Relaxed structures: P21/m Pt6Si5(001) on Fm-3m Au(100)

6 cells of Pt6Si5(001) on 15 of Au(100), with [130] along [03-5]; the film is strained by −0.1% and −2.6% in the plane and +1.3% along its normal. The learned potential PET-MAD placed the film on the substrate, for up to three pairs of terminations. DFT then relaxed up to 6 Å on each side of the interface, with the rest of the substrate held and the rest of the film rigid, and the same atoms of each slab alone.

The interface (90 Au, 72 Pt and 60 Si atoms), relaxed in r2SCAN+rVV10:
222
Lattice="2.9074 11.6294 0 -11.6294 -2.9074 0 0 0 40.32" pbc="T T F"
Au -10.173 -1.46 7.079
Au -7.266 -1.46 7.079
Au -10.173 1.447 7.079
Au -7.266 1.447 7.079
Au -4.358 1.447 7.079
Au -1.451 1.447 7.079
Au -7.266 4.355 7.079
Au -4.358 4.355 7.079
Au -1.451 4.355 7.079
Au -7.266 7.262 7.079
Au -4.358 7.262 7.079
Au -1.451 7.262 7.079
Au 1.456 7.262 7.079
Au -1.451 10.17 7.079
Au 1.456 10.17 7.079
Au -8.721 -0.007 9.116
Au -5.814 -0.007 9.116
Au -2.906 -0.007 9.116
Au -8.721 2.9 9.116
Au -5.814 2.9 9.116
Au -2.906 2.9 9.116
Au 0.001 2.9 9.116
Au -8.721 5.807 9.116
Au -5.814 5.807 9.116
Au -2.906 5.807 9.116
Au 0.001 5.807 9.116
Au -8.721 8.715 9.116
Au -5.814 8.715 9.116
Au -2.906 8.715 9.116
Au 0.001 8.715 9.116
Au -10.169 -1.451 11.184
Au -7.262 -1.451 11.184
Au -10.169 1.457 11.184
Au -7.262 1.457 11.184
Au -4.354 1.457 11.184
Au -1.447 1.457 11.184
Au -7.262 4.364 11.184
Au -4.354 4.364 11.184
Au -1.447 4.364 11.184
Au -7.262 7.271 11.184
Au -4.354 7.271 11.184
Au -1.447 7.271 11.184
Au 1.46 7.271 11.184
Au -1.447 10.179 11.184
Au 1.46 10.179 11.184
Au -5.838 -0.012 13.242
Au -2.938 -0.029 13.246
Au 0.003 0.008 13.236
Au -8.68 2.936 13.24
Au -5.803 2.886 13.249
Au -2.91 2.922 13.198
Au 0.041 2.95 13.246
Au -8.713 5.84 13.224
Au -5.796 5.807 13.21
Au -2.874 5.814 13.249
Au 0.024 5.85 13.242
Au -5.828 8.724 13.224
Au -2.925 8.691 13.24
Au -8.703 0.017 13.264
Au -0.006 8.715 13.264
Au -1.496 1.509 15.156
Au -7.18 4.421 15.245
Au -4.41 7.191 15.245
Au -10.146 -1.453 15.298
Au -7.337 -1.508 15.338
Au -4.43 1.428 15.299
Au -10.081 1.592 15.287
Au -4.291 4.303 15.333
Au -1.416 4.443 15.3
Au 1.52 7.35 15.339
Au -1.58 10.093 15.287
Au 1.465 10.158 15.299
Au -7.23 1.442 15.405
Au -1.431 7.243 15.405
Au -7.276 7.287 15.363
Au -3.066 -0.075 17.193
Au 0.089 3.079 17.194
Au -0.255 0.267 17.308
Au -8.48 3.242 17.335
Au -5.718 5.729 17.31
Au -3.233 8.491 17.336
Au -8.751 0.074 17.435
Au -2.824 2.835 17.367
Au -0.064 8.765 17.435
Au -5.965 -0.2 17.591
Au -5.626 2.734 17.592
Au -2.725 5.637 17.593
Au 0.209 5.978 17.589
Au -8.78 6.267 17.669
Au -6.256 8.79 17.668
Si -7.361 4.916 19.052
Si -4.906 7.373 19.053
Si -9.794 2.206 19.155
Si -2.189 9.802 19.155
Si -2.982 1.086 19.272
Si -1.075 2.992 19.271
Si -7.417 0.22 19.584
Si -0.209 7.428 19.583
Pt -10.269 -0.032 19.79
Pt 0.049 10.282 19.789
Pt -7.47 2.658 19.886
Pt -5.049 5.061 19.941
Pt -2.648 7.479 19.886
Pt -0.688 0.699 20.015
Si -4.88 2.471 19.959
Si -2.459 4.888 19.96
Si -9.159 6.748 20.023
Si -6.742 9.173 20.02
Pt -8.211 -1.102 21.396
Pt 1.111 8.22 21.397
Pt -6.062 1.028 21.549
Pt -9.829 2.53 21.529
Pt -7.511 5.033 21.518
Pt -1.017 6.073 21.549
Pt -5.022 7.521 21.518
Pt -2.521 9.839 21.529
Pt -3.09 0.685 21.673
Pt -0.674 3.099 21.673
Pt -3.57 3.58 21.671
Pt -7.857 7.868 21.654
Si -9.996 0.313 22.355
Si -7.604 2.761 22.401
Si -5.227 5.236 22.426
Si -2.751 7.613 22.401
Si -0.304 10.005 22.354
Si -0.815 0.824 22.498
Si -6.62 -0.626 23.287
Si -4.298 1.832 23.318
Si -1.823 4.306 23.318
Si -8.63 6.165 23.292
Si 0.634 6.628 23.288
Si -6.157 8.637 23.293
Pt -8.844 -0.809 24.25
Pt -2.587 0.161 24.315
Pt -6.475 1.599 24.318
Pt -9.372 2.111 24.27
Pt -0.158 2.59 24.315
Pt -4.042 4.049 24.347
Pt -6.965 4.535 24.252
Pt -1.593 6.482 24.318
Pt -4.532 6.968 24.252
Pt -8.382 8.388 24.346
Pt 0.816 8.851 24.25
Pt -2.108 9.375 24.27
Si -4.816 -0.025 25.286
Si -2.393 2.398 25.286
Si -9.177 4.336 25.286
Si 0.029 4.821 25.286
Si -6.754 6.759 25.286
Si -4.332 9.182 25.286
Si -10.635 -1.463 26.163
Si -8.212 0.96 26.163
Si -5.789 3.383 26.163
Si -3.366 5.806 26.163
Si -0.944 8.228 26.163
Si 1.479 10.651 26.163
Pt -3.088 0.692 26.989
Pt -9.872 2.631 26.989
Pt -0.665 3.115 26.989
Pt -7.449 5.053 26.989
Pt -5.027 7.476 26.989
Pt -2.604 9.899 26.989
Pt -8.376 -1.294 27.072
Pt -5.953 1.129 27.072
Pt -3.53 3.552 27.072
Pt -1.108 5.975 27.072
Pt -7.891 7.913 27.072
Pt 1.315 8.397 27.072
Pt -10.814 -1.288 28.667
Si -4.14 -0.691 28.671
Pt -8.391 1.134 28.667
Si -1.717 1.732 28.671
Pt -5.968 3.557 28.667
Si -8.501 3.67 28.671
Si 0.706 4.155 28.671
Pt -3.545 5.98 28.667
Si -6.078 6.093 28.671
Pt -1.122 8.403 28.667
Si -3.655 8.516 28.671
Pt 1.3 10.826 28.667
Si -8.502 -1.176 29.485
Si -6.08 1.247 29.485
Si -3.657 3.669 29.485
Si -1.234 6.092 29.485
Si -8.018 8.03 29.485
Si 1.189 8.515 29.485
Pt -4.728 -0.104 30.862
Pt -2.305 2.319 30.862
Pt -9.089 4.257 30.862
Pt 0.118 4.741 30.862
Pt -6.666 6.68 30.862
Pt -4.243 9.102 30.862
Pt -9.971 -2.129 31.216
Si -2.401 -0.006 31.165
Pt -7.548 0.294 31.216
Si -9.184 1.932 31.165
Si 0.022 2.417 31.165
Pt -5.125 2.717 31.216
Si -6.762 4.355 31.165
Pt -2.703 5.14 31.216
Si -4.339 6.777 31.165
Pt -0.28 7.562 31.216
Si -1.916 9.2 31.165
Pt 2.143 9.985 31.216
Pt -9.978 0.302 32.787
Pt -0.772 0.786 32.787
Pt -7.556 2.724 32.787
Pt -5.133 5.147 32.787
Pt -2.71 7.57 32.787
Pt -0.287 9.993 32.787
Si -8.348 -1.327 33.23
Pt -6.03 -1.226 33.218
Si -5.925 1.095 33.23
Pt -3.607 1.197 33.218
Si -3.503 3.518 33.23
Pt -1.184 3.62 33.218
Pt -7.968 5.558 33.218
Si -1.08 5.941 33.23
Pt 1.239 6.043 33.218
Si -7.864 7.879 33.23
Pt -5.545 7.981 33.218
Si 1.343 8.364 33.23

The strained slab of P21/m Pt6Si5(001) alone (72 Pt and 60 Si atoms), relaxed in r2SCAN+rVV10:
132
Lattice="2.9074 11.6294 0 -11.6294 -2.9074 0 0 0 28" pbc="T T F"
Si -3.216 0.805 7.003
Si -10 2.743 7.003
Si -0.577 3.011 6.967
Si -7.36 4.948 6.967
Si -5.154 7.589 7.003
Si -2.515 9.794 6.967
Si -9.903 -2.2 7.308
Si -5.057 2.646 7.308
Si -0.212 7.491 7.308
Pt -9.834 0.348 7.537
Pt -0.822 0.638 7.537
Pt -7.606 2.576 7.536
Pt -4.988 5.194 7.537
Pt -2.76 7.422 7.536
Pt -0.142 10.04 7.537
Si -7.152 -0.107 7.723
Si -2.307 4.739 7.722
Si -9.09 6.677 7.723
Pt -8.541 -1.441 9.258
Pt -5.816 1.284 9.256
Pt -3.696 3.404 9.258
Pt -0.97 6.129 9.256
Pt -7.754 8.067 9.256
Pt 1.15 8.25 9.258
Pt -3.032 0.619 9.4
Pt -9.815 2.558 9.4
Pt -0.653 3.086 9.394
Pt -7.437 5.025 9.394
Pt -4.97 7.403 9.4
Pt -2.591 9.87 9.394
Si -10.009 0.308 10.124
Si -0.782 0.812 10.123
Si -7.566 2.75 10.123
Si -5.163 5.154 10.124
Si -2.72 7.596 10.123
Si -0.318 9.999 10.124
Si -6.721 -0.541 10.949
Si -1.875 4.304 10.949
Si -8.66 6.242 10.949
Si -4.23 1.814 11.094
Si 0.616 6.659 11.094
Si -6.168 8.597 11.094
Pt -8.86 -0.8 12.069
Pt -2.606 0.183 12.089
Pt -6.464 1.595 12.067
Pt -9.39 2.121 12.089
Pt -0.185 2.608 12.081
Pt -4.014 4.046 12.069
Pt -6.969 4.546 12.081
Pt -1.618 6.441 12.067
Pt -4.544 6.967 12.089
Pt -8.402 8.379 12.067
Pt 0.832 8.891 12.069
Pt -2.123 9.391 12.081
Si -4.825 -0.018 13.063
Si -2.402 2.405 13.063
Si -9.186 4.343 13.063
Si 0.02 4.827 13.063
Si -6.763 6.766 13.063
Si -4.341 9.188 13.063
Si -10.644 -1.456 13.94
Si -8.221 0.967 13.94
Si -5.798 3.389 13.94
Si -3.375 5.812 13.94
Si -0.953 8.235 13.94
Si 1.47 10.658 13.94
Pt -8.385 -1.287 14.849
Pt -3.097 0.699 14.766
Pt -5.962 1.135 14.849
Pt -9.881 2.637 14.766
Pt -0.674 3.122 14.766
Pt -3.539 3.558 14.849
Pt -7.458 5.06 14.766
Pt -1.117 5.981 14.849
Pt -5.035 7.483 14.766
Pt -7.901 7.919 14.849
Pt 1.306 8.404 14.849
Pt -2.613 9.905 14.766
Pt -10.823 -1.282 16.444
Si -4.149 -0.684 16.448
Pt -8.4 1.141 16.444
Si -1.726 1.738 16.448
Pt -5.977 3.564 16.444
Si -8.51 3.677 16.448
Si 0.697 4.161 16.448
Pt -3.554 5.986 16.444
Si -6.087 6.099 16.448
Pt -1.131 8.409 16.444
Si -3.664 8.522 16.448
Pt 1.291 10.832 16.444
Si -8.511 -1.17 17.262
Si -6.088 1.253 17.262
Si -3.666 3.676 17.262
Si -1.243 6.099 17.262
Si -8.027 8.037 17.262
Si 1.18 8.521 17.262
Pt -4.737 -0.098 18.639
Pt -2.314 2.325 18.639
Pt -9.098 4.263 18.639
Pt 0.109 4.748 18.639
Pt -6.675 6.686 18.639
Pt -4.252 9.109 18.639
Si -2.41 0 18.942
Si -9.193 1.938 18.942
Si 0.013 2.423 18.942
Si -6.771 4.361 18.942
Si -4.348 6.784 18.942
Si -1.925 9.207 18.942
Pt -9.98 -2.122 18.994
Pt -7.557 0.301 18.994
Pt -5.134 2.723 18.994
Pt -2.712 5.146 18.994
Pt -0.289 7.569 18.994
Pt 2.134 9.992 18.994
Pt -9.987 0.308 20.564
Pt -0.781 0.793 20.564
Pt -7.565 2.731 20.564
Pt -5.142 5.154 20.564
Pt -2.719 7.577 20.564
Pt -0.296 9.999 20.564
Si -8.357 -1.321 21.007
Pt -6.039 -1.219 20.995
Si -5.934 1.102 21.007
Pt -3.616 1.204 20.995
Si -3.511 3.525 21.007
Pt -1.193 3.626 20.995
Pt -7.977 5.565 20.995
Si -1.089 5.947 21.007
Pt 1.23 6.049 20.995
Si -7.873 7.886 21.007
Pt -5.554 7.987 20.995
Si 1.334 8.37 21.007
